Relaxed structures from a DFT study of Cl on O's site in amorphous In-Ga-Zn oxide (In:Ga:Zn = 2:2:1)

They can include metastable forms and reference structures, such as a clean host or a free molecule. Learned potentials proposed many of the starting structures, and made any amorphous part.

A periodic cell (ClGa28In28O97Zn14, charge +1), relaxed in r2SCAN:
168
Lattice="12.8194 0 0 0 12.8194 0 0 0 12.8194" pbc="T T T"
Zn 3.662 11.762 0.122
O 4.949 2.571 0.373
O 10.829 2.089 0.545
Ga 11.994 5.165 0.636
O 3.476 9.818 0.59
O 0.453 6.528 0.716
In 1.403 9.765 0.662
O 10.623 6.444 0.78
O 7.889 7.646 0.8
O 12.251 9.32 0.772
O 5.303 12.586 0.867
O 8.288 4.076 1.042
Zn 9.036 9.398 0.99
In 0.365 0.113 1.155
O 2.464 4.086 1.194
Ga 6.631 11.308 1.204
In 2.538 6.25 1.34
O 11.321 11.85 1.387
In 9.566 0.211 1.551
Ga 11.686 7.754 1.584
O 2.137 11.82 1.626
In 8.817 5.964 1.741
O 3.082 1.593 1.934
O 8.372 11.291 1.899
O 6.912 1.538 1.957
Ga 5.039 1.388 2.094
O 5.799 10.042 2.137
O 11.918 4.296 2.205
O 4.844 7.569 2.202
O 2.129 8.331 2.196
Zn 6.67 8.28 2.26
Ga 4.055 9.238 2.29
Ga 11.419 2.527 2.408
O 10.279 8.813 2.394
O 0.09 1.454 2.653
In 7.209 3.37 2.838
Ga 3.073 3.475 2.843
Zn 11.335 10.492 2.858
Ga 2.798 0.027 2.984
O 9.869 1.599 2.982
O 7.034 5.56 3.155
O 4.968 3.035 3.252
O 3.295 5.472 3.263
O 12.398 7.282 3.293
O 4.573 0.124 3.497
Zn 5.202 6.184 3.499
O 9.778 6.038 3.597
Ga 0.962 8.454 3.657
O 7.805 8.783 3.805
O 0.284 10.163 3.766
Zn 8.255 10.686 3.807
O 3.806 10.083 4.014
In 11.876 5.257 4.133
In 9.85 8.029 4.343
O 11.645 3.009 4.415
O 8.561 3.722 4.36
O 10.11 10.746 4.39
O 2.485 2.703 4.465
O 6.83 11.734 4.547
O 1.811 12.749 4.476
In 0.484 1.624 4.774
Ga 8.162 5.498 4.82
Ga 2.494 6.087 4.853
Ga 5.012 11.39 4.861
In 4.631 1.885 5.039
In 9.812 2.228 5.002
O 2.15 7.911 4.966
O 0.973 5.139 5.1
O 5.187 7.323 5.136
Ga 0.747 11.385 5.089
O 12.191 12.632 5.323
O 6.751 1.904 5.438
Ga 3.954 8.742 5.366
Ga 7.406 0.23 5.628
O 9.24 0.349 5.742
O 8.511 7.042 5.76
In 6.985 8.501 5.797
Ga 10.584 11.887 5.771
O 11.181 8.379 5.922
O 6.786 4.872 6.012
O 4.534 12.801 5.996
O 11.126 5.458 6.054
O 5.327 9.893 6.14
O 3.523 5.316 6.156
In 2.106 3.734 6.406
O 1.41 10.576 6.598
O 0.294 2.671 6.694
Zn 7.51 3.27 6.696
O 8.387 9.819 6.712
O 3.876 2.504 6.92
Zn 11.535 3.815 6.938
O 9.642 3.044 6.964
In 5.321 5.93 6.962
O 3.387 8.343 7.115
Ga 10.113 9.321 7.091
O 10.963 10.939 7.316
O 1.909 0.52 7.418
Ga 1.688 8.911 7.416
Ga 3.771 0.616 7.535
In 11.609 6.859 7.451
Cl 6.836 12.496 7.719
O 6.416 7.574 7.763
Ga 1.843 11.631 8.235
Zn 0.312 1.379 8.269
O 0.351 8.005 8.307
O 11.225 0.866 8.379
O 9.995 7.984 8.415
In 4.877 8.994 8.402
Zn 7.896 10.551 8.406
O 2.263 4.241 8.472
O 7.324 2.902 8.611
O 3.707 11.87 8.646
O 11.924 4.968 8.663
Zn 8.108 7.169 8.734
In 9.591 2.033 8.768
In 4.053 3.28 8.948
O 5.368 4.927 8.948
O 1.979 9.899 9.02
O 4.776 1.371 9.125
In 11.294 11.802 9.268
O 8.629 5.353 9.38
O 6.324 10.054 9.364
O 0.573 12.304 9.441
Ga 0.714 4.358 9.494
Ga 6.749 1.409 9.617
O 9.353 10.705 9.625
O 8.472 0.705 9.841
Ga 7.068 4.465 9.833
O 3.951 7.701 9.796
O 0.356 2.593 9.872
Ga 0.627 9.108 9.952
In 10.548 5.24 10.309
Ga 4.341 12.497 10.273
O 11.912 9.972 10.407
In 3.42 5.818 10.483
In 10.096 8.773 10.514
O 10.059 3.084 10.586
O 1.36 5.665 10.574
O 8.214 7.883 10.602
O 6.094 0.091 10.815
O 11.365 7.097 10.801
O 3.77 3.771 11.052
Zn 1.298 12.811 11.11
O 6.994 2.884 11.172
Ga 6.117 10.18 11.162
O 4.347 10.795 11.187
In 8.883 11.991 11.247
O 10.993 12.491 11.349
In 11.941 2.278 11.526
O 6.553 5.535 11.469
O 1.466 8.6 11.535
O 3.172 0.416 11.576
Zn 0.329 6.905 11.587
In 3.693 8.599 11.666
O 11.894 4.409 11.833
Ga 7.075 7.276 11.887
O 5.787 8.56 11.97
Zn 5.489 4.1 12.152
O 9.898 10.076 12.261
Ga 11.59 10.882 12.342
O 7.301 10.956 12.296
O 0.881 1.502 12.444
In 8.992 2.83 12.382
O 3.553 6.616 12.43
O 0.58 11.444 12.389
In 6.412 1.197 12.55
In 2.836 2.456 12.647
O 8.477 0.767 12.666

A periodic cell (ClGa28In28O97Zn14, charge +1), relaxed in HSE06:
168
Lattice="12.8194 0 0 0 12.8194 0 0 0 12.8194" pbc="T T T"
Zn 3.667 11.772 0.132
O 4.949 2.566 0.358
O 10.845 2.108 0.528
O 3.46 9.821 0.59
Ga 11.983 5.182 0.658
O 0.456 6.521 0.719
In 1.399 9.76 0.652
O 10.629 6.462 0.813
O 7.89 7.628 0.797
O 12.26 9.319 0.8
O 5.318 12.591 0.87
O 8.309 4.075 1.028
Zn 9.064 9.367 1.004
In 0.36 0.112 1.15
O 2.478 4.082 1.196
Ga 6.641 11.306 1.18
In 2.517 6.243 1.355
O 11.323 11.851 1.392
In 9.573 0.196 1.549
Ga 11.696 7.761 1.616
O 2.132 11.838 1.625
In 8.82 5.954 1.735
O 3.091 1.596 1.929
O 6.904 1.558 1.945
O 8.371 11.292 1.886
Ga 5.04 1.385 2.097
O 5.802 10.039 2.096
O 11.919 4.294 2.213
O 4.85 7.579 2.214
O 2.128 8.335 2.192
Zn 6.672 8.285 2.253
Ga 4.06 9.241 2.284
Ga 11.422 2.523 2.4
O 10.292 8.812 2.43
O 0.086 1.447 2.646
In 7.205 3.378 2.808
Ga 3.083 3.471 2.845
Zn 11.343 10.498 2.888
Ga 2.795 0.039 2.985
O 9.882 1.586 2.964
O 7.031 5.544 3.136
O 4.969 3.026 3.257
O 3.292 5.471 3.257
O 12.43 7.271 3.299
O 4.566 0.137 3.503
Zn 5.199 6.184 3.492
O 9.771 6.024 3.589
Ga 0.982 8.458 3.661
O 7.806 8.785 3.808
O 0.291 10.157 3.796
Zn 8.253 10.69 3.801
O 3.828 10.075 4.011
In 11.9 5.252 4.131
O 8.546 3.699 4.334
In 9.825 7.999 4.348
O 11.638 3.003 4.41
O 10.101 10.792 4.39
O 2.482 2.696 4.455
O 1.796 12.757 4.465
O 6.828 11.739 4.556
In 0.476 1.625 4.766
Ga 8.15 5.475 4.796
Ga 2.506 6.08 4.857
Ga 5.018 11.379 4.88
In 4.636 1.868 5.039
In 9.806 2.228 4.982
O 2.177 7.901 4.956
O 0.993 5.125 5.084
O 5.191 7.306 5.143
Ga 0.75 11.395 5.103
O 12.196 12.638 5.336
Ga 3.968 8.733 5.366
O 6.736 1.887 5.465
Ga 7.407 0.225 5.643
O 9.237 0.366 5.738
O 8.487 7.018 5.735
In 6.983 8.486 5.792
Ga 10.583 11.907 5.776
O 11.143 8.383 5.912
O 6.797 4.844 5.996
O 11.168 5.483 6.043
O 4.519 12.791 6.002
O 5.344 9.873 6.121
O 3.529 5.31 6.161
In 2.113 3.722 6.389
O 1.405 10.594 6.615
O 0.297 2.676 6.677
Zn 7.518 3.251 6.702
O 8.368 9.787 6.729
O 3.873 2.501 6.907
Zn 11.529 3.825 6.923
In 5.342 5.89 6.939
O 9.66 3.022 6.957
O 3.39 8.37 7.12
Ga 10.102 9.33 7.09
O 10.935 10.951 7.32
O 1.902 0.533 7.431
In 11.616 6.882 7.44
Ga 1.699 8.939 7.432
Ga 3.764 0.631 7.538
Cl 6.828 12.495 7.729
O 6.418 7.534 7.754
Ga 1.837 11.653 8.25
Zn 0.293 1.387 8.266
O 0.355 8.023 8.294
O 11.211 0.857 8.404
O 10.01 7.986 8.407
In 4.896 8.903 8.42
Zn 7.876 10.543 8.414
O 2.26 4.225 8.452
O 7.371 2.894 8.622
O 11.921 4.991 8.651
Zn 8.128 7.159 8.731
O 3.685 11.92 8.675
In 9.592 2.032 8.78
In 4.056 3.303 8.936
O 5.412 4.891 8.907
O 1.974 9.917 9.031
O 4.789 1.408 9.12
In 11.285 11.796 9.278
O 8.644 5.351 9.39
O 6.292 10.032 9.354
O 0.559 12.307 9.449
Ga 0.713 4.369 9.455
Ga 6.749 1.422 9.623
O 9.341 10.697 9.631
O 8.466 0.704 9.845
Ga 7.084 4.462 9.827
O 3.938 7.672 9.825
O 0.336 2.62 9.867
Ga 0.623 9.118 9.949
In 10.556 5.247 10.295
Ga 4.335 12.52 10.289
O 11.904 9.965 10.398
In 3.376 5.822 10.542
In 10.092 8.773 10.511
O 10.073 3.091 10.592
O 1.335 5.666 10.556
O 8.216 7.882 10.593
O 6.077 0.124 10.823
O 11.344 7.097 10.807
O 3.765 3.793 11.042
Zn 1.284 12.81 11.121
O 7.008 2.888 11.176
Ga 6.106 10.183 11.151
O 4.349 10.81 11.2
In 8.879 11.993 11.238
O 10.965 12.442 11.356
In 11.973 2.353 11.546
O 6.555 5.539 11.454
O 1.46 8.601 11.528
O 3.16 0.428 11.584
Zn 0.311 6.904 11.59
In 3.693 8.605 11.679
O 11.874 4.45 11.849
Ga 7.077 7.276 11.875
O 5.786 8.558 11.948
Zn 5.496 4.09 12.126
O 9.905 10.036 12.268
O 7.296 10.974 12.265
O 0.88 1.512 12.448
In 9.009 2.819 12.377
Ga 11.576 10.873 12.35
O 0.566 11.439 12.4
O 3.522 6.64 12.457
In 6.422 1.203 12.558
O 8.485 0.77 12.676
In 2.846 2.449 12.661

A periodic cell (ClGa28In28O97Zn14, charge -1), relaxed in r2SCAN:
168
Lattice="12.8194 0 0 0 12.8194 0 0 0 12.8194" pbc="T T T"
Zn 3.736 11.792 0.027
O 4.97 2.868 0.31
O 3.509 9.847 0.468
O 10.881 2.037 0.597
O 10.937 6.478 0.642
In 1.415 9.779 0.582
Ga 12.275 5.127 0.735
O 0.731 6.439 0.67
O 12.266 9.286 0.745
O 5.359 12.678 0.722
O 7.975 7.648 0.847
Zn 9.071 9.459 1.024
Ga 6.615 11.351 1.071
In 0.295 0.071 1.166
O 8.415 3.93 1.242
O 2.545 4.021 1.208
In 9.078 5.85 1.33
In 2.688 6.215 1.314
O 11.237 11.814 1.35
In 9.508 0.251 1.539
O 2.078 11.777 1.556
Ga 11.63 7.821 1.679
O 8.337 11.281 1.825
O 3.182 1.511 1.969
O 6.854 1.543 1.962
O 5.84 10 1.968
O 4.817 7.534 2.088
O 2.193 8.408 2.135
Ga 4.077 9.261 2.21
Ga 5.083 1.237 2.32
O 11.964 4.225 2.255
Zn 6.666 8.229 2.259
Ga 11.293 2.498 2.515
O 10.258 8.876 2.459
O 12.738 1.347 2.693
Ga 3.028 3.33 2.873
In 7.305 3.317 2.875
Zn 11.302 10.551 2.933
Ga 2.811 12.716 2.937
O 9.686 1.617 3.032
O 9.939 6.112 3.227
O 12.52 7.266 3.219
O 3.152 5.514 3.261
O 4.597 12.499 3.251
O 4.886 2.902 3.44
O 6.691 5.344 3.381
Zn 5.01 6.195 3.513
Ga 0.994 8.52 3.564
O 0.278 10.203 3.72
O 7.726 8.785 3.83
Zn 8.273 10.673 3.756
O 3.818 10.028 3.938
In 11.737 5.246 4.132
O 8.657 3.95 4.342
In 9.612 7.817 4.295
O 2.064 2.878 4.364
O 10.073 10.925 4.375
O 1.829 12.747 4.42
O 11.453 2.954 4.496
O 6.877 11.661 4.588
In 0.383 1.598 4.765
Ga 2.3 6.124 4.807
Ga 5.017 11.477 4.807
Ga 7.653 5.303 5.017
O 2.058 7.97 4.979
O 7.197 1.841 5.137
In 9.509 2.281 5.137
O 5.131 7.379 5.098
Ga 0.794 11.388 5.07
O 0.755 5.311 5.259
Ga 3.892 8.779 5.338
O 12.232 12.586 5.345
In 5.322 2.61 5.476
Ga 7.459 0.132 5.69
O 8.228 6.865 5.701
O 4.732 0.268 5.801
O 10.973 8.242 5.814
In 6.866 8.547 5.829
Ga 10.62 11.911 5.841
O 9.283 0.343 5.98
O 3.452 5.319 5.979
O 10.917 5.386 6.045
O 5.188 10.002 6.132
In 2.002 3.77 6.311
O 6.443 4.486 6.298
O 1.474 10.455 6.487
O 0.238 2.63 6.71
O 8.341 9.814 6.665
O 3.81 2.597 6.827
Zn 11.479 3.769 6.892
In 5.05 6.094 7.034
Ga 10.049 9.257 7.023
O 3.389 8.245 7.093
O 1.832 0.296 7.174
Ga 3.636 0.631 7.202
O 9.538 3.08 7.177
Ga 1.629 8.758 7.255
O 11.016 10.794 7.278
In 11.484 6.763 7.426
O 6.287 7.652 7.705
Cl 6.736 12.515 7.743
Zn 7.579 3.729 7.825
O 11.397 0.622 8.186
Zn 0.446 1.294 8.234
O 0.275 7.9 8.158
Ga 1.903 11.489 8.159
O 2.161 4.229 8.349
O 9.882 7.932 8.366
In 4.598 9.449 8.372
Zn 7.91 10.613 8.359
O 3.795 11.561 8.434
O 11.836 4.908 8.678
Zn 7.898 7.153 8.688
In 9.95 1.866 8.785
O 4.837 5.116 8.881
O 1.899 9.739 8.899
O 3.882 1.207 8.969
In 3.946 3.23 8.966
O 8.144 5.199 9.039
In 11.415 11.651 9.238
O 6.388 9.964 9.297
Ga 0.688 4.32 9.423
O 0.713 12.243 9.414
Ga 6.993 1.853 9.531
O 9.364 10.712 9.593
O 8.528 0.775 9.731
O 0.411 2.533 9.825
O 3.976 7.902 9.764
Ga 0.591 8.907 9.872
In 3.33 5.92 10.127
Ga 4.329 12.631 10.112
O 1.298 5.8 10.332
O 11.934 9.881 10.341
In 10.073 8.729 10.446
In 10.77 5.214 10.532
O 5.956 0.679 10.596
O 10.341 2.942 10.55
O 8.231 7.721 10.587
Ga 7.611 4.826 10.742
O 11.518 7.165 10.672
O 3.528 3.792 10.993
O 4.429 10.969 11.046
Ga 6.127 10.246 11.05
Zn 1.348 12.757 11.117
O 7.322 3.016 11.159
In 8.906 12.099 11.168
O 11.011 12.425 11.282
O 1.52 8.572 11.492
O 3.186 0.418 11.583
In 12.087 2.257 11.577
Zn 0.397 6.885 11.637
O 6.378 5.742 11.739
In 3.758 8.499 11.691
O 9.14 5.086 11.807
O 12.189 4.354 11.919
Ga 7.098 7.432 11.984
O 5.83 8.714 12.03
O 7.283 11.13 12.127
O 9.88 9.988 12.214
Zn 4.879 4.622 12.285
O 3.682 6.403 12.298
Ga 11.546 10.828 12.349
In 9.178 2.905 12.392
O 0.517 11.425 12.353
O 0.936 1.439 12.496
In 6.379 1.475 12.519
O 8.458 0.846 12.633
In 2.916 2.409 12.619

A periodic cell (ClGa28In28O97Zn14, charge -1), relaxed in HSE06:
168
Lattice="12.8194 0 0 0 12.8194 0 0 0 12.8194" pbc="T T T"
Zn 3.756 11.801 0.019
O 4.963 2.859 0.274
O 3.501 9.848 0.458
O 10.902 2.067 0.576
In 1.416 9.779 0.573
O 0.76 6.428 0.661
O 10.958 6.497 0.656
O 5.378 12.675 0.735
Ga 12.286 5.147 0.751
O 7.972 7.627 0.849
O 12.279 9.309 0.807
Zn 9.077 9.447 1.033
Ga 6.626 11.342 1.058
In 0.294 0.074 1.156
O 8.449 3.947 1.239
O 2.555 4.004 1.202
In 9.107 5.859 1.318
In 2.695 6.191 1.306
O 11.236 11.824 1.352
In 9.515 0.235 1.549
O 2.065 11.782 1.553
Ga 11.627 7.835 1.708
O 8.337 11.278 1.825
O 5.839 9.993 1.938
O 3.184 1.497 1.956
O 6.828 1.58 1.963
O 4.824 7.534 2.096
O 2.2 8.423 2.126
Ga 4.077 9.255 2.203
Ga 5.075 1.239 2.345
O 11.969 4.229 2.255
Zn 6.667 8.235 2.26
Ga 11.287 2.504 2.499
O 10.248 8.869 2.483
O 12.71 1.331 2.682
Ga 3.018 3.306 2.866
In 7.358 3.316 2.864
Zn 11.312 10.54 2.938
Ga 2.805 12.711 2.934
O 9.668 1.638 2.999
O 3.147 5.517 3.245
O 9.958 6.112 3.215
O 12.542 7.269 3.217
O 4.585 12.503 3.265
O 6.665 5.289 3.397
O 4.844 2.879 3.459
Zn 5.006 6.188 3.511
Ga 1.012 8.527 3.556
O 0.28 10.197 3.745
O 7.722 8.776 3.844
Zn 8.273 10.664 3.767
O 3.842 10.018 3.935
In 11.751 5.247 4.127
O 2.029 2.87 4.34
In 9.59 7.788 4.302
O 8.656 3.946 4.36
O 10.075 10.959 4.36
O 1.811 12.75 4.407
O 11.44 2.949 4.477
O 6.879 11.668 4.592
In 0.36 1.598 4.745
Ga 2.306 6.125 4.794
Ga 5.026 11.469 4.813
Ga 7.621 5.278 5.024
O 2.076 7.967 4.962
O 7.183 1.847 5.139
In 9.516 2.285 5.137
O 5.126 7.367 5.105
Ga 0.79 11.395 5.077
O 0.769 5.296 5.223
Ga 3.899 8.774 5.336
O 12.234 12.593 5.365
In 5.319 2.61 5.473
Ga 7.455 0.143 5.687
O 8.208 6.842 5.68
O 4.743 0.247 5.818
O 10.935 8.244 5.812
In 6.858 8.524 5.84
Ga 10.615 11.92 5.834
O 9.281 0.357 5.947
O 3.442 5.319 5.973
O 10.959 5.407 6.04
O 5.196 9.989 6.131
In 1.994 3.76 6.274
O 6.428 4.473 6.308
O 1.456 10.473 6.503
O 0.228 2.626 6.686
O 8.322 9.788 6.674
O 3.801 2.595 6.804
Zn 11.477 3.781 6.895
In 5.042 6.076 7.027
Ga 10.034 9.262 7.026
O 3.377 8.277 7.092
O 1.851 0.309 7.206
Ga 3.648 0.638 7.205
O 9.56 3.065 7.183
Ga 1.622 8.782 7.265
O 10.974 10.811 7.281
In 11.478 6.783 7.426
O 6.286 7.613 7.696
Zn 7.573 3.725 7.838
Cl 6.768 12.535 7.752
O 0.269 7.912 8.146
O 11.38 0.625 8.228
Zn 0.425 1.3 8.225
Ga 1.899 11.501 8.175
O 2.131 4.197 8.304
O 9.89 7.935 8.367
In 4.576 9.462 8.376
Zn 7.897 10.603 8.363
O 3.788 11.562 8.461
O 11.827 4.932 8.683
Zn 7.89 7.141 8.702
In 9.953 1.884 8.811
In 3.898 3.238 8.95
O 4.786 5.115 8.864
O 1.887 9.748 8.904
O 3.971 1.223 8.95
O 8.137 5.192 9.052
In 11.397 11.647 9.248
O 6.365 9.957 9.287
Ga 0.684 4.337 9.393
O 0.696 12.241 9.415
Ga 7 1.851 9.556
O 9.346 10.705 9.608
O 8.543 0.789 9.753
O 0.403 2.559 9.822
O 3.962 7.921 9.775
Ga 0.584 8.913 9.87
In 3.339 5.938 10.134
Ga 4.346 12.644 10.116
O 1.317 5.811 10.29
O 11.925 9.877 10.319
In 10.077 8.726 10.447
In 10.783 5.229 10.541
O 5.973 0.681 10.624
O 10.362 2.953 10.567
O 8.238 7.721 10.592
O 11.523 7.168 10.677
Ga 7.634 4.813 10.756
O 3.51 3.795 10.979
Ga 6.133 10.237 11.044
O 4.456 10.989 11.057
Zn 1.336 12.746 11.12
O 7.346 3.011 11.191
In 8.896 12.107 11.165
O 10.981 12.379 11.292
O 1.511 8.574 11.489
O 3.179 0.42 11.565
In 12.123 2.325 11.59
Zn 0.417 6.866 11.626
O 6.389 5.734 11.729
In 3.759 8.498 11.701
O 9.162 5.088 11.807
O 12.21 4.4 11.923
Ga 7.102 7.423 11.981
O 5.832 8.701 12.009
O 7.299 11.113 12.117
O 9.908 9.93 12.229
Zn 4.887 4.608 12.256
O 3.682 6.408 12.297
In 9.193 2.897 12.398
Ga 11.532 10.83 12.365
O 0.504 11.42 12.359
O 0.937 1.441 12.492
In 6.387 1.474 12.54
In 2.925 2.404 12.609
O 8.466 0.842 12.66

A periodic cell (Ga28In28O98Zn14), relaxed in r2SCAN:
168
Lattice="12.8194 0 0 0 12.8194 0 0 0 12.8194" pbc="T T T"
Zn 3.705 11.757 0.1
O 4.887 2.854 0.256
O 10.813 1.947 0.578
Ga 12.009 5.041 0.619
O 0.5 6.362 0.623
In 1.428 9.722 0.634
O 3.506 9.783 0.555
O 12.283 9.209 0.69
O 10.694 6.395 0.756
O 7.94 7.614 0.841
O 5.295 12.606 0.886
Zn 9.055 9.412 0.996
In 0.331 0.066 1.129
Ga 6.64 11.337 1.118
O 2.412 3.943 1.175
O 8.397 3.861 1.223
In 2.496 6.113 1.257
O 11.306 11.771 1.345
In 9.572 0.233 1.44
In 8.864 5.821 1.604
Ga 11.647 7.729 1.597
O 2.109 11.774 1.606
O 8.395 11.29 1.809
O 6.812 1.496 1.949
O 3.216 1.47 2
O 4.918 7.544 2.118
O 2.139 8.253 2.117
O 5.862 10.025 2.06
O 11.798 4.229 2.223
Ga 4.123 9.206 2.24
Zn 6.732 8.271 2.303
O 10.303 8.85 2.405
Ga 5.079 1.194 2.467
Ga 11.26 2.466 2.486
O 12.74 1.349 2.639
Ga 3.047 3.309 2.824
In 7.353 3.217 2.918
Zn 11.323 10.525 2.903
O 9.684 1.522 3.035
Ga 2.757 12.736 3.032
O 3.264 5.438 3.15
O 6.947 5.465 3.19
O 12.426 7.205 3.241
O 4.922 3.005 3.389
Zn 5.152 6.163 3.439
O 9.719 6.148 3.514
Ga 0.991 8.38 3.591
O 4.489 12.668 3.644
Zn 8.306 10.731 3.724
O 0.265 10.075 3.764
O 7.801 8.826 3.867
O 3.848 9.982 3.955
In 11.793 5.202 4.136
O 2.125 2.747 4.321
O 8.735 3.89 4.32
In 9.798 8.059 4.347
O 10.095 10.796 4.417
O 11.471 2.92 4.457
O 6.915 11.716 4.484
O 1.704 12.68 4.472
In 0.341 1.555 4.716
Ga 8.124 5.554 4.718
Ga 2.465 5.967 4.753
Ga 5.129 11.336 4.828
O 2.169 7.811 4.905
O 7.052 1.977 4.95
In 9.54 2.195 5.108
O 5.197 7.317 5.106
Ga 0.65 11.318 5.095
O 0.906 5.168 5.174
Ga 3.92 8.687 5.316
In 5.383 3.183 5.449
O 12.104 12.565 5.358
Ga 7.15 0.298 5.637
O 3.695 5.066 5.842
O 8.385 7 5.791
In 6.965 8.584 5.864
Ga 10.467 11.897 5.872
O 11.052 8.35 5.96
O 9.032 0.305 6.061
O 6.645 4.746 6.139
O 11.087 5.426 6.06
O 5.243 9.912 6.127
In 2.076 3.588 6.26
O 5.412 12.722 6.293
O 1.461 10.535 6.551
O 0.267 2.528 6.671
O 4.007 2.486 6.804
O 8.31 9.952 6.828
Zn 11.564 3.752 6.912
O 9.722 3.079 7.046
In 5.175 6.105 6.995
O 3.39 8.277 7.091
Ga 10.001 9.293 7.167
Ga 4.066 0.586 7.35
O 10.984 10.837 7.306
O 2.208 0.476 7.363
Zn 7.951 4.004 7.443
Ga 1.679 8.865 7.375
In 11.559 6.816 7.475
O 6.304 7.722 7.765
O 7.383 2.255 8.113
Zn 0.34 1.285 8.22
Ga 2.001 11.61 8.159
O 11.242 0.653 8.261
O 2.153 4.139 8.273
O 0.347 7.972 8.272
O 9.911 7.89 8.41
In 4.76 9.332 8.372
Zn 7.956 10.991 8.454
O 3.905 11.664 8.535
In 9.481 1.633 8.563
O 11.868 4.894 8.665
Zn 7.951 7.174 8.713
O 4.843 5.1 8.811
In 3.945 3.215 8.91
O 4.759 1.292 9.027
O 8.195 5.205 8.964
O 2.001 9.87 8.969
In 11.39 11.649 9.248
O 6.38 10.259 9.291
O 0.675 12.303 9.325
O 8.197 0.072 9.354
Ga 0.699 4.258 9.415
Ga 6.724 1.38 9.576
O 9.465 10.569 9.629
O 0.411 2.489 9.818
O 3.962 7.879 9.763
Ga 0.704 9.026 9.943
In 3.355 5.9 10.121
Ga 4.38 12.475 10.213
O 1.323 5.705 10.349
O 10.122 2.622 10.404
In 10.616 5.086 10.388
O 11.987 9.883 10.413
In 10.107 8.662 10.498
Ga 7.477 4.629 10.561
O 8.229 7.721 10.597
O 11.41 7.018 10.722
O 6.035 0.235 10.9
O 7.105 2.807 10.926
O 3.497 3.751 10.914
Ga 6.128 10.205 11.09
Zn 1.321 12.728 11.069
O 4.365 10.804 11.16
In 8.894 11.948 11.199
O 11.015 12.44 11.308
In 11.916 2.042 11.416
O 3.174 0.375 11.509
Zn 0.336 6.831 11.545
O 1.544 8.499 11.527
O 8.994 4.884 11.632
O 6.33 5.651 11.594
In 3.767 8.481 11.715
O 11.928 4.184 11.849
Ga 7.105 7.31 11.961
O 5.836 8.605 11.958
O 9.913 9.991 12.23
O 7.325 10.945 12.229
In 9.126 2.862 12.326
Zn 4.841 4.6 12.266
O 3.635 6.348 12.323
Ga 11.604 10.778 12.333
O 0.584 11.378 12.347
O 0.877 1.405 12.408
O 8.415 0.795 12.552
In 6.314 1.433 12.608
In 2.846 2.393 12.559
